Relaxed structures from a DFT study of cyclo[CH(SiI2)CHCHCHCH] adsorbed on Ni-terminated δ-Ni2Si(100) (axes b < a < c)

They can include metastable forms and reference structures, such as a clean host or a free molecule. Learned potentials proposed many of the starting structures, and made any amorphous part.

A slab (C5H5I2Ni48Si25), relaxed in rev-vdW-DF2 with the first 32 atoms held:
85
Lattice="10.2355 0 0 -0.551 10.2207 0 0 0 22.5" pbc="T T F"
Ni 0.311 1.679 6
Ni 7.85 4.234 6
Ni 5.154 6.789 6
Ni 2.457 9.344 6
Ni 4.737 0.949 6.646
Ni 2.041 3.504 6.646
Ni 9.58 6.059 6.646
Ni 6.883 8.614 6.646
Si 9.008 0.055 6.872
Si 6.311 2.61 6.872
Si 3.615 5.165 6.872
Si 0.918 7.72 6.872
Si 2.542 1.332 7.232
Si -0.155 3.887 7.232
Si 7.384 6.443 7.232
Si 4.687 8.998 7.232
Ni 8.507 2.226 7.459
Ni 5.81 4.782 7.459
Ni 3.114 7.337 7.459
Ni 0.417 9.892 7.459
Ni 6.777 0.401 8.104
Ni 4.081 2.956 8.104
Ni 1.384 5.511 8.104
Ni 8.923 8.067 8.104
Ni 0.762 2.154 8.508
Ni 8.3 4.709 8.508
Ni 5.604 7.264 8.508
Ni 2.907 9.819 8.508
Ni 9.268 0.329 9.154
Ni 6.571 2.884 9.154
Ni 3.874 5.439 9.154
Ni 1.178 7.994 9.154
Si 5.004 1.23 9.314
Si 2.298 3.783 9.338
Si 9.83 6.324 9.307
Si 7.148 8.886 9.338
Si 3.37 7.607 9.705
Si 0.673 10.162 9.706
Si 8.75 2.459 9.8
Si 6.028 5.036 9.801
Ni 2.787 1.591 9.914
Ni 0.088 4.136 9.93
Ni 7.618 6.698 9.93
Ni 4.933 9.257 9.914
Ni 7.203 0.822 10.594
Ni 4.476 3.403 10.594
Ni 1.913 5.999 10.57
Ni 9.381 8.62 10.57
Ni 2.412 9.295 11.019
Ni 0.346 1.564 11.113
Ni 7.872 4.257 11.053
Ni 5.035 6.819 11.115
Ni 4.667 0.875 11.548
Ni 9.539 6.016 11.525
Ni 2.011 3.494 11.579
Ni 6.873 8.585 11.579
Si 0.863 7.663 11.901
Si 6.286 2.584 12.001
Si 2.451 1.311 12.185
Si 3.519 5.148 12.207
Si 4.67 8.906 12.185
Si 8.444 10.18 12.206
Ni 8.498 2.177 12.251
Si -0.171 3.868 12.267
Ni 5.76 4.77 12.25
Si 7.365 6.425 12.268
Ni 3.025 7.417 12.706
Ni 0.501 9.809 12.704
Ni 1.304 5.536 12.886
Ni 8.952 7.989 12.886
Ni 6.648 0.379 12.992
Ni 4.064 2.826 12.993
Si 4.624 0.83 13.939
C 1.873 7.641 14.473
C 0.786 8.671 14.471
C 3.133 8.312 14.573
C 1.389 9.964 14.572
C 2.88 9.792 14.807
H 1.69 6.658 14.931
H -0.187 8.435 14.928
H 1.426 0.594 15.028
H 4.009 7.844 15.03
I 6.917 0.332 15.508
I 4.003 3.094 15.508
H 3.068 9.991 15.883

A slab (C5H5I2Ni48Si25), relaxed in rev-vdW-DF2 with the first 32 atoms held:
85
Lattice="10.2355 0 0 -0.551 10.2207 0 0 0 22.5" pbc="T T F"
Ni 0.311 1.679 6
Ni 7.85 4.234 6
Ni 5.154 6.789 6
Ni 2.457 9.344 6
Ni 4.737 0.949 6.646
Ni 2.041 3.504 6.646
Ni 9.58 6.059 6.646
Ni 6.883 8.614 6.646
Si 9.008 0.055 6.872
Si 6.311 2.61 6.872
Si 3.615 5.165 6.872
Si 0.918 7.72 6.872
Si 2.542 1.332 7.232
Si -0.155 3.887 7.232
Si 7.384 6.443 7.232
Si 4.687 8.998 7.232
Ni 8.507 2.226 7.459
Ni 5.81 4.782 7.459
Ni 3.114 7.337 7.459
Ni 0.417 9.892 7.459
Ni 6.777 0.401 8.104
Ni 4.081 2.956 8.104
Ni 1.384 5.511 8.104
Ni 8.923 8.067 8.104
Ni 0.762 2.154 8.508
Ni 8.3 4.709 8.508
Ni 5.604 7.264 8.508
Ni 2.907 9.819 8.508
Ni 9.268 0.329 9.154
Ni 6.571 2.884 9.154
Ni 3.874 5.439 9.154
Ni 1.178 7.994 9.154
Si 5.008 1.211 9.301
Si 2.294 3.777 9.306
Si 9.831 6.339 9.337
Si 7.142 8.882 9.353
Si 3.359 7.6 9.714
Si 8.751 2.478 9.787
Si 6.039 5.037 9.768
Si 0.652 10.136 9.788
Ni 2.789 1.583 9.879
Ni 0.095 4.155 9.933
Ni 7.612 6.685 9.948
Ni 4.928 9.237 9.936
Ni 7.227 0.824 10.528
Ni 9.313 8.537 10.52
Ni 4.523 3.389 10.575
Ni 1.837 6.048 10.638
Ni 0.382 1.749 11.04
Ni 7.833 4.265 11.067
Ni 5.072 6.799 11.077
Ni 2.495 9.273 11.089
Ni 4.701 0.914 11.514
Ni 2.055 3.495 11.541
Ni 9.571 6.006 11.568
Ni 6.837 8.558 11.59
Si 3.547 5.151 12.005
Si 6.285 2.535 12.087
Si 0.86 7.674 12.076
Si 2.528 1.299 12.178
Ni 8.52 2.179 12.221
Ni 0.37 9.882 12.21
Si -0.142 3.872 12.269
Si 7.357 6.398 12.284
Si 4.66 8.972 12.255
Si 8.364 10.17 12.302
Ni 5.745 4.751 12.351
Ni 3.115 7.347 12.714
Ni 6.718 0.381 12.866
Ni 8.903 8.001 12.859
Ni 4.096 2.889 12.992
Ni 1.396 5.458 13.03
Si 4.922 4.51 14.424
C 2.308 7.563 14.669
H 2.014 8.612 14.73
C 3.626 7.08 14.779
C 1.369 6.44 14.852
C 2.116 5.259 15.022
H 4.492 7.707 14.991
H 0.313 6.567 15.095
C 3.576 5.631 15.209
I 3.956 2.096 15.41
H 1.716 4.325 15.415
I 6.934 4.767 15.921
H 3.797 5.594 16.298
